Relaxed surfaces of HfRu8Si7 (R-3m)

Miller indices refer to the conventional cell with roughly a = 4.2 Å, c = 41.2 Å. A slab's termination, or an adsorbate's site, needn't be the most stable one. Unless it was free, the lattice is the bulk crystal's, which may come from another functional.

A (11-20) slab with C added as an adsorbate (1 C, 5 Hf, 40 Ru and 35 Si atoms), relaxed in r2SCAN with the first 48 atoms held:
81
Lattice="7.2481 0 0 2.416 13.6163 0 0 0 23.3693" pbc="T T F"
Hf 0 0 5.969
Ru 2.498 0.983 6.212
Si 4.89 1.713 6.161
Si 4.774 11.903 6.161
Ru 7.167 12.633 6.212
Si 2.423 3.457 6.317
Si 7.229 5.185 6.305
Si 4.832 6.808 6.308
Si 2.436 8.431 6.305
Si 7.242 10.159 6.317
Ru 7.251 2.731 6.378
Ru 4.826 4.301 6.399
Ru 2.403 5.966 6.414
Ru 7.261 7.65 6.414
Ru 4.838 9.315 6.399
Ru 2.413 10.885 6.378
Si 1.237 1.709 8.22
Si 8.427 11.907 8.22
Hf 3.624 0 8.285
Ru 6.076 0.947 8.267
Si 3.62 5.149 8.346
Si 6.044 8.468 8.346
Ru 3.588 12.669 8.267
Ru 3.638 2.676 8.413
Si 6.036 3.46 8.353
Ru 6.038 5.969 8.411
Si 1.208 6.808 8.355
Ru 3.626 7.648 8.411
Si 3.628 10.156 8.353
Ru 6.026 10.94 8.413
Ru 1.222 4.29 8.453
Ru 8.442 9.326 8.453
Hf 0 0 10.435
Ru 2.405 0.992 10.435
Si 4.849 1.706 10.435
Ru 7.193 2.66 10.435
Si 2.423 3.456 10.435
Ru 4.829 4.311 10.435
Si 7.242 5.137 10.435
Ru 2.422 5.998 10.435
Si 4.832 6.808 10.435
Ru 7.242 7.618 10.435
Si 2.422 8.48 10.435
Ru 4.835 9.306 10.435
Si 7.241 10.16 10.435
Ru 2.471 10.956 10.435
Si 4.815 11.911 10.435
Ru 7.259 12.625 10.435
Ru 3.642 2.684 12.415
Ru 1.242 4.338 12.42
Ru 3.642 7.645 12.417
Ru 8.432 9.312 12.404
Si 1.234 1.762 12.546
Si 6.08 3.435 12.521
Si 3.644 5.161 12.514
Ru 6.045 5.946 12.468
Si 1.223 6.828 12.506
Si 6.055 8.449 12.504
Si 3.597 10.122 12.5
Ru 6.055 10.949 12.505
Ru 3.595 12.599 12.529
Ru 6.118 0.922 12.622
Si 8.407 11.944 12.64
Hf 3.563 0.064 12.734
Ru 7.259 7.621 14.447
Ru 7.426 2.731 14.481
Ru 4.859 4.194 14.453
Ru 2.482 6.073 14.452
Si 2.395 8.502 14.548
Ru 4.838 9.228 14.452
Ru 2.338 10.887 14.465
Si 2.409 3.726 14.602
Si 7.268 5.177 14.599
Si 4.91 6.682 14.581
Si 7.2 10.168 14.606
Si 4.7 11.548 14.617
Ru 7.249 12.783 14.75
Hf 0.553 0.041 14.874
Ru 3.148 1.531 14.994
Si 5.44 1.649 14.986
C 5.256 13.235 15.16

A (11-20) slab with C added as an adsorbate (1 C, 5 Hf, 40 Ru and 35 Si atoms), relaxed in r2SCAN with the first 48 atoms held:
81
Lattice="7.2481 0 0 2.416 13.6163 0 0 0 23.3693" pbc="T T F"
Hf 0 0 5.969
Ru 2.498 0.983 6.212
Si 4.89 1.713 6.161
Si 4.774 11.903 6.161
Ru 7.167 12.633 6.212
Si 2.423 3.457 6.317
Si 7.229 5.185 6.305
Si 4.832 6.808 6.308
Si 2.436 8.431 6.305
Si 7.242 10.159 6.317
Ru 7.251 2.731 6.378
Ru 4.826 4.301 6.399
Ru 2.403 5.966 6.414
Ru 7.261 7.65 6.414
Ru 4.838 9.315 6.399
Ru 2.413 10.885 6.378
Si 1.237 1.709 8.22
Si 8.427 11.907 8.22
Hf 3.624 0 8.285
Ru 6.076 0.947 8.267
Si 3.62 5.149 8.346
Si 6.044 8.468 8.346
Ru 3.588 12.669 8.267
Ru 3.638 2.676 8.413
Si 6.036 3.46 8.353
Ru 6.038 5.969 8.411
Si 1.208 6.808 8.355
Ru 3.626 7.648 8.411
Si 3.628 10.156 8.353
Ru 6.026 10.94 8.413
Ru 1.222 4.29 8.453
Ru 8.442 9.326 8.453
Hf 0 0 10.435
Ru 2.405 0.992 10.435
Si 4.849 1.706 10.435
Ru 7.193 2.66 10.435
Si 2.423 3.456 10.435
Ru 4.829 4.311 10.435
Si 7.242 5.137 10.435
Ru 2.422 5.998 10.435
Si 4.832 6.808 10.435
Ru 7.242 7.618 10.435
Si 2.422 8.48 10.435
Ru 4.835 9.306 10.435
Si 7.241 10.16 10.435
Ru 2.471 10.956 10.435
Si 4.815 11.911 10.435
Ru 7.259 12.625 10.435
Ru 1.238 4.27 12.43
Ru 6.064 5.972 12.424
Ru 8.449 9.31 12.409
Ru 6.044 10.928 12.447
Ru 3.663 2.668 12.493
Si 6.05 3.462 12.515
Si 3.607 5.17 12.525
Si 8.431 6.815 12.502
Ru 3.641 7.65 12.454
Si 6.039 8.463 12.517
Si 3.632 10.154 12.509
Ru 6.075 0.907 12.614
Si 1.215 1.689 12.647
Si 8.439 11.895 12.632
Ru 3.589 12.651 12.593
Hf 6.041 13.585 12.567
Ru 4.86 4.42 14.444
Ru 2.358 6.023 14.438
Ru 7.222 7.659 14.448
Ru 7.216 2.703 14.478
Ru 4.843 9.343 14.471
Ru 2.415 10.877 14.479
Ru 2.459 0.859 14.614
Si 7.193 5.19 14.585
Si 4.812 6.844 14.57
Si 2.427 8.469 14.576
Si 7.259 10.133 14.561
Ru 7.187 12.596 14.647
Si 2.137 3.656 14.689
Si 4.767 11.899 14.71
Si 5.019 1.492 14.828
C 3.649 2.683 14.8
Hf 2.465 13.551 14.947

A (11-20) slab (5 Hf, 40 Ru and 35 Si atoms), relaxed in r2SCAN with the first 48 atoms held:
80
Lattice="7.2481 0 0 2.416 13.6163 0 0 0 23.3693" pbc="T T F"
Hf 0 0 5.969
Ru 2.498 0.983 6.212
Si 4.89 1.713 6.161
Si 4.774 11.903 6.161
Ru 7.167 12.633 6.212
Si 2.423 3.457 6.317
Si 7.229 5.185 6.305
Si 4.832 6.808 6.308
Si 2.436 8.431 6.305
Si 7.242 10.159 6.317
Ru 7.251 2.731 6.378
Ru 4.826 4.301 6.399
Ru 2.403 5.966 6.414
Ru 7.261 7.65 6.414
Ru 4.838 9.315 6.399
Ru 2.413 10.885 6.378
Si 1.237 1.709 8.22
Si 8.427 11.907 8.22
Hf 3.624 0 8.285
Ru 6.076 0.947 8.267
Si 3.62 5.149 8.346
Si 6.044 8.468 8.346
Ru 3.588 12.669 8.267
Ru 3.638 2.676 8.413
Si 6.036 3.46 8.353
Ru 6.038 5.969 8.411
Si 1.208 6.808 8.355
Ru 3.626 7.648 8.411
Si 3.628 10.156 8.353
Ru 6.026 10.94 8.413
Ru 1.222 4.29 8.453
Ru 8.442 9.326 8.453
Hf 0 0 10.435
Ru 2.405 0.992 10.435
Si 4.849 1.706 10.435
Ru 7.193 2.66 10.435
Si 2.423 3.456 10.435
Ru 4.829 4.311 10.435
Si 7.242 5.137 10.435
Ru 2.422 5.998 10.435
Si 4.832 6.808 10.435
Ru 7.242 7.618 10.435
Si 2.422 8.48 10.435
Ru 4.835 9.306 10.435
Si 7.241 10.16 10.435
Ru 2.471 10.956 10.435
Si 4.815 11.911 10.435
Ru 7.259 12.625 10.435
Ru 1.222 4.294 12.412
Ru 8.441 9.324 12.413
Ru 3.638 2.677 12.455
Si 6.037 3.46 12.518
Si 3.619 5.15 12.524
Ru 6.037 5.972 12.457
Si 1.21 6.808 12.518
Ru 3.625 7.646 12.457
Si 6.045 8.468 12.524
Si 3.631 10.156 12.518
Ru 6.026 10.94 12.453
Hf 3.624 -0.001 12.587
Ru 6.075 0.948 12.602
Ru 3.586 12.668 12.603
Si 1.236 1.708 12.651
Si 8.425 11.91 12.651
Ru 7.254 2.733 14.49
Ru 4.827 4.303 14.466
Ru 2.402 5.962 14.458
Ru 7.262 7.654 14.454
Ru 4.839 9.315 14.47
Ru 2.411 10.883 14.487
Si 2.428 3.452 14.558
Si 7.225 5.188 14.565
Si 4.832 6.809 14.57
Si 2.441 8.428 14.564
Si 7.236 10.165 14.555
Ru 2.496 0.98 14.657
Si 4.89 1.713 14.716
Si 4.77 11.908 14.72
Ru 7.166 12.635 14.659
Hf 7.246 0.001 14.905

A (11-20) slab with O added as an adsorbate (5 Hf, 1 O, 40 Ru and 35 Si atoms), relaxed in r2SCAN with the first 48 atoms held:
81
Lattice="7.2481 0 0 2.416 13.6163 0 0 0 23.3693" pbc="T T F"
Hf 0 0 5.969
Ru 2.498 0.983 6.212
Si 4.89 1.713 6.161
Si 4.774 11.903 6.161
Ru 7.167 12.633 6.212
Si 2.423 3.457 6.317
Si 7.229 5.185 6.305
Si 4.832 6.808 6.308
Si 2.436 8.431 6.305
Si 7.242 10.159 6.317
Ru 7.251 2.731 6.378
Ru 4.826 4.301 6.399
Ru 2.403 5.966 6.414
Ru 7.261 7.65 6.414
Ru 4.838 9.315 6.399
Ru 2.413 10.885 6.378
Si 1.237 1.709 8.22
Si 8.427 11.907 8.22
Hf 3.624 0 8.285
Ru 6.076 0.947 8.267
Si 3.62 5.149 8.346
Si 6.044 8.468 8.346
Ru 3.588 12.669 8.267
Ru 3.638 2.676 8.413
Si 6.036 3.46 8.353
Ru 6.038 5.969 8.411
Si 1.208 6.808 8.355
Ru 3.626 7.648 8.411
Si 3.628 10.156 8.353
Ru 6.026 10.94 8.413
Ru 1.222 4.29 8.453
Ru 8.442 9.326 8.453
Hf 0 0 10.435
Ru 2.405 0.992 10.435
Si 4.849 1.706 10.435
Ru 7.193 2.66 10.435
Si 2.423 3.456 10.435
Ru 4.829 4.311 10.435
Si 7.242 5.137 10.435
Ru 2.422 5.998 10.435
Si 4.832 6.808 10.435
Ru 7.242 7.618 10.435
Si 2.422 8.48 10.435
Ru 4.835 9.306 10.435
Si 7.241 10.16 10.435
Ru 2.471 10.956 10.435
Si 4.815 11.911 10.435
Ru 7.259 12.625 10.435
Ru 1.232 4.289 12.412
Ru 8.462 9.285 12.397
Ru 6.062 10.921 12.42
Ru 3.648 2.675 12.46
Si 6.025 3.458 12.511
Si 3.62 5.147 12.519
Ru 6.053 5.955 12.452
Si 8.449 6.803 12.511
Ru 3.66 7.639 12.464
Si 6.049 8.462 12.514
Si 3.635 10.155 12.511
Ru 6.062 0.932 12.578
Si 8.42 11.928 12.638
Ru 3.582 12.646 12.629
Hf 6.015 13.607 12.612
Si 1.229 1.698 12.658
Ru 2.398 5.989 14.45
Ru 7.231 2.731 14.47
Si 2.41 3.508 14.544
Ru 4.816 4.338 14.473
Ru 7.233 7.646 14.453
Ru 4.842 9.376 14.475
Si 7.217 10.132 14.546
Ru 2.343 10.83 14.461
Si 4.898 1.767 14.647
Si 7.233 5.181 14.569
Si 4.82 6.855 14.58
Si 2.436 8.417 14.567
Ru 2.538 1.117 14.671
Ru 7.148 12.582 14.651
Si 4.726 11.94 14.819
Hf 0.001 0.004 14.974
O 4.044 13.013 15.995

A (11-20) slab with O added as an adsorbate (5 Hf, 1 O, 40 Ru and 35 Si atoms), relaxed in r2SCAN with the first 48 atoms held:
81
Lattice="7.2481 0 0 2.416 13.6163 0 0 0 23.3693" pbc="T T F"
Hf 0 0 5.969
Ru 2.498 0.983 6.212
Si 4.89 1.713 6.161
Si 4.774 11.903 6.161
Ru 7.167 12.633 6.212
Si 2.423 3.457 6.317
Si 7.229 5.185 6.305
Si 4.832 6.808 6.308
Si 2.436 8.431 6.305
Si 7.242 10.159 6.317
Ru 7.251 2.731 6.378
Ru 4.826 4.301 6.399
Ru 2.403 5.966 6.414
Ru 7.261 7.65 6.414
Ru 4.838 9.315 6.399
Ru 2.413 10.885 6.378
Si 1.237 1.709 8.22
Si 8.427 11.907 8.22
Hf 3.624 0 8.285
Ru 6.076 0.947 8.267
Si 3.62 5.149 8.346
Si 6.044 8.468 8.346
Ru 3.588 12.669 8.267
Ru 3.638 2.676 8.413
Si 6.036 3.46 8.353
Ru 6.038 5.969 8.411
Si 1.208 6.808 8.355
Ru 3.626 7.648 8.411
Si 3.628 10.156 8.353
Ru 6.026 10.94 8.413
Ru 1.222 4.29 8.453
Ru 8.442 9.326 8.453
Hf 0 0 10.435
Ru 2.405 0.992 10.435
Si 4.849 1.706 10.435
Ru 7.193 2.66 10.435
Si 2.423 3.456 10.435
Ru 4.829 4.311 10.435
Si 7.242 5.137 10.435
Ru 2.422 5.998 10.435
Si 4.832 6.808 10.435
Ru 7.242 7.618 10.435
Si 2.422 8.48 10.435
Ru 4.835 9.306 10.435
Si 7.241 10.16 10.435
Ru 2.471 10.956 10.435
Si 4.815 11.911 10.435
Ru 7.259 12.625 10.435
Ru 3.639 2.68 12.431
Ru 1.22 4.294 12.415
Ru 8.463 9.296 12.415
Ru 6.06 10.931 12.428
Si 6.022 3.452 12.512
Si 3.611 5.15 12.517
Ru 6.037 5.956 12.456
Si 8.445 6.805 12.51
Ru 3.647 7.641 12.456
Si 6.048 8.463 12.511
Si 3.628 10.156 12.519
Hf 3.607 0 12.608
Ru 6.067 0.932 12.586
Si 8.421 11.922 12.641
Ru 3.586 12.652 12.637
Si 1.22 1.702 12.652
Ru 7.229 2.731 14.481
Si 2.381 3.533 14.538
Ru 4.796 4.3 14.465
Ru 2.4 5.998 14.452
Ru 7.229 7.632 14.454
Ru 4.846 9.351 14.45
Si 7.237 10.124 14.542
Ru 2.34 10.843 14.477
Si 7.221 5.172 14.567
Si 4.815 6.809 14.571
Si 2.405 8.433 14.552
Ru 2.541 1.141 14.653
Si 4.939 1.704 14.7
Ru 7.149 12.601 14.661
Si 4.781 11.886 14.788
Hf 2.437 13.595 14.988
O 3.565 12.21 15.952

A (1 0 -1 16) slab (5 Hf, 40 Ru and 35 Si atoms), relaxed in r2SCAN:
80
Lattice="4.1847 0 0 0 23.6428 0 0 0 23.6158" pbc="T T F"
Hf 2.092 14.502 7.311
Si 2.092 11.566 7.538
Ru 0 16.208 7.492
Si 2.092 17.634 7.504
Ru 0 19.341 7.558
Si 2.092 20.815 7.604
Si 2.092 0.096 7.7
Si 2.092 8.753 7.673
Ru 0 12.91 7.747
Si 2.092 2.914 7.755
Si 2.092 5.817 7.751
Ru 0 7.263 7.83
Ru 0 10.149 7.811
Ru 0 22.247 7.767
Ru 0 1.495 7.89
Ru 0 4.366 7.88
Si 0 14.625 9.476
Ru 2.092 16.03 9.632
Hf 0 17.652 9.576
Ru 2.092 19.24 9.579
Si 0 20.695 9.629
Si 0 8.747 9.734
Ru 2.092 13.168 9.75
Ru 2.092 22.241 9.721
Si 0 0.028 9.772
Si 0 2.944 9.818
Si 0 5.842 9.785
Ru 2.092 7.307 9.827
Ru 2.092 10.242 9.813
Si 0 11.636 9.758
Ru 2.092 1.47 9.922
Ru 2.092 4.38 9.878
Ru 0 13.146 11.747
Si 2.092 14.642 11.699
Ru 0 16.04 11.748
Si 2.092 17.598 11.694
Si 2.092 5.873 11.845
Ru 0 7.356 11.806
Si 2.092 8.8 11.808
Ru 0 10.244 11.81
Si 2.092 11.728 11.77
Hf 2.092 20.621 11.808
Ru 0 22.223 11.756
Si 2.092 0.002 11.922
Ru 0 1.56 11.868
Si 2.092 2.958 11.916
Ru 0 4.454 11.869
Ru 0 19.02 11.86
Ru 2.092 13.22 13.738
Ru 2.092 16.13 13.693
Ru 2.092 7.358 13.803
Ru 2.092 10.294 13.789
Si 0 11.758 13.831
Si 0 14.656 13.798
Si 0 17.572 13.844
Ru 2.092 4.432 13.866
Si 0 5.964 13.857
Si 0 8.853 13.882
Ru 2.092 19.002 13.895
Ru 2.092 1.57 13.984
Si 0 20.548 13.987
Ru 2.092 22.003 14.037
Hf 0 23.591 14.04
Si 0 2.975 14.14
Ru 0 13.234 15.736
Ru 0 16.106 15.726
Ru 0 7.451 15.805
Ru 0 10.337 15.785
Ru 0 18.996 15.848
Ru 0 4.69 15.869
Si 2.092 8.848 15.943
Si 2.092 11.784 15.865
Si 2.092 14.686 15.861
Si 2.092 17.504 15.916
Si 2.092 20.427 16.011
Ru 0 1.392 16.124
Si 2.092 6.034 16.078
Ru 0 21.902 16.058
Si 2.092 23.609 16.111
Hf 2.092 3.098 16.304

A (1 0 -1 16) slab with C added as an adsorbate (1 C, 10 Hf, 80 Ru and 70 Si atoms), relaxed in r2SCAN with the first 96 atoms held:
161
Lattice="8.3693 0 0 0 23.6428 0 0 0 23.6158" pbc="T T F"
Hf 2.092 14.502 6.061
Hf 6.277 14.502 6.061
Ru 0 16.208 6.242
Ru 4.185 16.208 6.242
Si 2.092 11.566 6.288
Si 6.277 11.566 6.288
Si 2.092 17.634 6.254
Si 6.277 17.634 6.254
Ru 0 19.341 6.308
Ru 4.185 19.341 6.308
Si 2.092 8.753 6.423
Si 6.277 8.753 6.423
Si 2.092 20.815 6.354
Si 6.277 20.815 6.354
Si 2.092 0.096 6.45
Si 6.277 0.096 6.45
Si 2.092 2.914 6.505
Si 6.277 2.914 6.505
Si 2.092 5.817 6.501
Si 6.277 5.817 6.501
Ru 0 12.91 6.497
Ru 4.185 12.91 6.497
Ru 0 22.247 6.517
Ru 4.185 22.247 6.517
Ru 0 1.495 6.64
Ru 4.185 1.495 6.64
Ru 0 4.366 6.63
Ru 4.185 4.366 6.63
Ru 0 7.263 6.58
Ru 4.185 7.263 6.58
Ru 0 10.149 6.561
Ru 4.185 10.149 6.561
Si 0 14.625 8.226
Si 4.185 14.625 8.226
Hf 0 17.652 8.326
Hf 4.185 17.652 8.326
Ru 2.092 19.24 8.329
Ru 6.277 19.24 8.329
Ru 2.092 16.03 8.382
Ru 6.277 16.03 8.382
Si 0 20.695 8.379
Si 4.185 20.695 8.379
Si 0 0.028 8.522
Si 4.185 0.028 8.522
Si 0 5.842 8.535
Si 4.185 5.842 8.535
Si 0 8.747 8.484
Si 4.185 8.747 8.484
Si 0 11.636 8.508
Si 4.185 11.636 8.508
Ru 2.092 13.168 8.5
Ru 6.277 13.168 8.5
Ru 2.092 22.241 8.471
Ru 6.277 22.241 8.471
Si 0 2.944 8.568
Si 4.185 2.944 8.568
Ru 2.092 4.38 8.628
Ru 6.277 4.38 8.628
Ru 2.092 7.307 8.577
Ru 6.277 7.307 8.577
Ru 2.092 10.242 8.563
Ru 6.277 10.242 8.563
Ru 2.092 1.47 8.672
Ru 6.277 1.47 8.672
Si 2.092 14.642 10.449
Si 6.277 14.642 10.449
Si 2.092 17.598 10.444
Si 6.277 17.598 10.444
Si 2.092 11.728 10.52
Si 6.277 11.728 10.52
Ru 0 13.146 10.497
Ru 4.185 13.146 10.497
Ru 0 16.04 10.498
Ru 4.185 16.04 10.498
Ru 0 22.223 10.506
Ru 4.185 22.223 10.506
Ru 0 1.56 10.618
Ru 4.185 1.56 10.618
Ru 0 4.454 10.619
Ru 4.185 4.454 10.619
Si 2.092 5.873 10.595
Si 6.277 5.873 10.595
Ru 0 7.356 10.556
Ru 4.185 7.356 10.556
Si 2.092 8.8 10.558
Si 6.277 8.8 10.558
Ru 0 10.244 10.56
Ru 4.185 10.244 10.56
Ru 0 19.02 10.61
Ru 4.185 19.02 10.61
Hf 2.092 20.621 10.558
Hf 6.277 20.621 10.558
Si 2.092 0.002 10.672
Si 6.277 0.002 10.672
Si 2.092 2.958 10.666
Si 6.277 2.958 10.666
Ru 2.093 16.13 12.44
Ru 6.277 16.13 12.44
Ru 2.094 10.298 12.538
Ru 6.275 10.298 12.538
Ru 2.092 13.224 12.485
Ru 6.278 13.224 12.485
Si 0 14.654 12.545
Si 4.185 14.655 12.544
Ru 2.076 4.429 12.636
Ru 6.294 4.429 12.636
Si 0 6.002 12.607
Si 4.185 5.99 12.583
Ru 2.098 7.361 12.554
Ru 6.272 7.361 12.554
Si 0 8.891 12.622
Si 4.185 8.876 12.628
Si 0 11.774 12.575
Si 4.185 11.769 12.577
Si 0 17.556 12.591
Si 4.185 17.563 12.593
Ru 2.095 18.998 12.642
Ru 6.274 18.998 12.642
Si 0 20.508 12.732
Si 4.185 20.532 12.734
Ru 2.069 1.557 12.77
Ru 6.3 1.557 12.77
Ru 2.09 21.993 12.773
Ru 6.279 21.993 12.773
Hf 0 23.57 12.8
Hf 4.185 23.573 12.781
Si 0 3.018 12.852
Si 4.185 2.964 12.875
Ru 0 7.534 14.539
Ru 0 10.387 14.534
Ru 4.185 10.366 14.534
Ru 0 13.245 14.486
Ru 4.185 13.243 14.483
Ru 0 16.082 14.475
Ru 4.185 16.096 14.474
Ru 4.185 4.763 14.603
Ru 4.185 7.485 14.552
Si 2.087 11.811 14.626
Si 6.283 11.811 14.626
Si 2.094 14.674 14.622
Si 6.275 14.674 14.622
Ru 0 18.939 14.594
Ru 4.185 18.98 14.596
Ru 0 4.751 14.679
Si 2.099 8.898 14.681
Si 6.27 8.898 14.681
Si 2.089 17.482 14.661
Si 6.28 17.482 14.661
Si 2.081 6.066 14.799
Si 6.289 6.066 14.799
Si 2.093 20.413 14.757
Si 6.276 20.413 14.757
Ru 0 21.813 14.783
Ru 4.185 21.882 14.797
Ru 4.185 1.295 14.891
Si 2.101 23.528 14.904
Si 6.268 23.528 14.904
Ru 0 1.138 15.067
Hf 2.219 3.077 15.069
Hf 6.151 3.077 15.069
C 0 2.979 15.495

A (1 0 -1 16) slab with C added as an adsorbate (1 C, 10 Hf, 80 Ru and 70 Si atoms), relaxed in r2SCAN with the first 96 atoms held:
161
Lattice="8.3693 0 0 0 23.6428 0 0 0 23.6158" pbc="T T F"
Hf 2.092 14.502 6.061
Hf 6.277 14.502 6.061
Ru 0 16.208 6.242
Ru 4.185 16.208 6.242
Si 2.092 11.566 6.288
Si 6.277 11.566 6.288
Si 2.092 17.634 6.254
Si 6.277 17.634 6.254
Ru 0 19.341 6.308
Ru 4.185 19.341 6.308
Si 2.092 8.753 6.423
Si 6.277 8.753 6.423
Si 2.092 20.815 6.354
Si 6.277 20.815 6.354
Si 2.092 0.096 6.45
Si 6.277 0.096 6.45
Si 2.092 2.914 6.505
Si 6.277 2.914 6.505
Si 2.092 5.817 6.501
Si 6.277 5.817 6.501
Ru 0 12.91 6.497
Ru 4.185 12.91 6.497
Ru 0 22.247 6.517
Ru 4.185 22.247 6.517
Ru 0 1.495 6.64
Ru 4.185 1.495 6.64
Ru 0 4.366 6.63
Ru 4.185 4.366 6.63
Ru 0 7.263 6.58
Ru 4.185 7.263 6.58
Ru 0 10.149 6.561
Ru 4.185 10.149 6.561
Si 0 14.625 8.226
Si 4.185 14.625 8.226
Hf 0 17.652 8.326
Hf 4.185 17.652 8.326
Ru 2.092 19.24 8.329
Ru 6.277 19.24 8.329
Ru 2.092 16.03 8.382
Ru 6.277 16.03 8.382
Si 0 20.695 8.379
Si 4.185 20.695 8.379
Si 0 0.028 8.522
Si 4.185 0.028 8.522
Si 0 5.842 8.535
Si 4.185 5.842 8.535
Si 0 8.747 8.484
Si 4.185 8.747 8.484
Si 0 11.636 8.508
Si 4.185 11.636 8.508
Ru 2.092 13.168 8.5
Ru 6.277 13.168 8.5
Ru 2.092 22.241 8.471
Ru 6.277 22.241 8.471
Si 0 2.944 8.568
Si 4.185 2.944 8.568
Ru 2.092 4.38 8.628
Ru 6.277 4.38 8.628
Ru 2.092 7.307 8.577
Ru 6.277 7.307 8.577
Ru 2.092 10.242 8.563
Ru 6.277 10.242 8.563
Ru 2.092 1.47 8.672
Ru 6.277 1.47 8.672
Si 2.092 14.642 10.449
Si 6.277 14.642 10.449
Si 2.092 17.598 10.444
Si 6.277 17.598 10.444
Si 2.092 11.728 10.52
Si 6.277 11.728 10.52
Ru 0 13.146 10.497
Ru 4.185 13.146 10.497
Ru 0 16.04 10.498
Ru 4.185 16.04 10.498
Ru 0 22.223 10.506
Ru 4.185 22.223 10.506
Ru 0 1.56 10.618
Ru 4.185 1.56 10.618
Ru 0 4.454 10.619
Ru 4.185 4.454 10.619
Si 2.092 5.873 10.595
Si 6.277 5.873 10.595
Ru 0 7.356 10.556
Ru 4.185 7.356 10.556
Si 2.092 8.8 10.558
Si 6.277 8.8 10.558
Ru 0 10.244 10.56
Ru 4.185 10.244 10.56
Ru 0 19.02 10.61
Ru 4.185 19.02 10.61
Hf 2.092 20.621 10.558
Hf 6.277 20.621 10.558
Si 2.092 0.002 10.672
Si 6.277 0.002 10.672
Si 2.092 2.958 10.666
Si 6.277 2.958 10.666
Ru 2.092 16.122 12.441
Ru 6.277 16.124 12.44
Ru 2.092 10.303 12.537
Ru 6.277 10.294 12.539
Ru 2.092 13.222 12.489
Ru 6.277 13.217 12.489
Si 0 14.65 12.547
Si 4.185 14.65 12.547
Ru 6.277 4.413 12.611
Ru 2.092 4.459 12.626
Si 0.004 5.977 12.593
Si 4.18 5.977 12.593
Ru 2.092 7.38 12.551
Ru 6.277 7.352 12.551
Si 4.189 8.867 12.624
Si 8.365 8.867 12.624
Si 0.001 11.762 12.58
Si 4.183 11.762 12.58
Si 0.001 17.558 12.587
Si 4.184 17.558 12.587
Ru 2.092 18.989 12.642
Ru 6.277 18.993 12.642
Ru 6.277 1.559 12.745
Si 4.189 20.527 12.728
Si 8.365 20.527 12.728
Ru 2.092 1.595 12.758
Ru 2.092 21.973 12.774
Ru 6.277 22.003 12.794
Hf 0.005 23.589 12.795
Hf 4.179 23.589 12.795
Si 0.008 2.98 12.92
Si 4.177 2.98 12.92
Ru 0 10.351 14.535
Ru 4.185 10.351 14.535
Ru 0.001 13.235 14.488
Ru 4.184 13.235 14.488
Ru 4.187 16.095 14.474
Ru 8.367 16.095 14.474
Ru 4.222 4.753 14.618
Ru 8.332 4.753 14.618
Ru 4.191 7.49 14.553
Ru 8.363 7.49 14.553
Si 2.092 11.788 14.618
Si 6.277 11.788 14.62
Si 2.092 14.679 14.612
Si 6.277 14.676 14.614
Ru 0.004 18.96 14.594
Ru 4.18 18.96 14.594
Si 2.092 8.881 14.695
Si 6.277 8.875 14.704
Si 2.092 17.478 14.671
Si 6.277 17.486 14.671
Si 6.277 0.044 14.829
Si 2.092 6.144 14.792
Si 2.092 20.384 14.779
Si 6.277 20.356 14.766
Ru 0.005 21.851 14.802
Ru 4.18 21.851 14.802
Ru 0.055 1.403 14.868
Ru 4.13 1.403 14.868
Si 6.277 6.102 14.862
Si 2.092 23.139 14.959
Hf 6.277 3.067 15.056
Hf 2.092 3.383 15.194
C 2.092 1.267 15.431
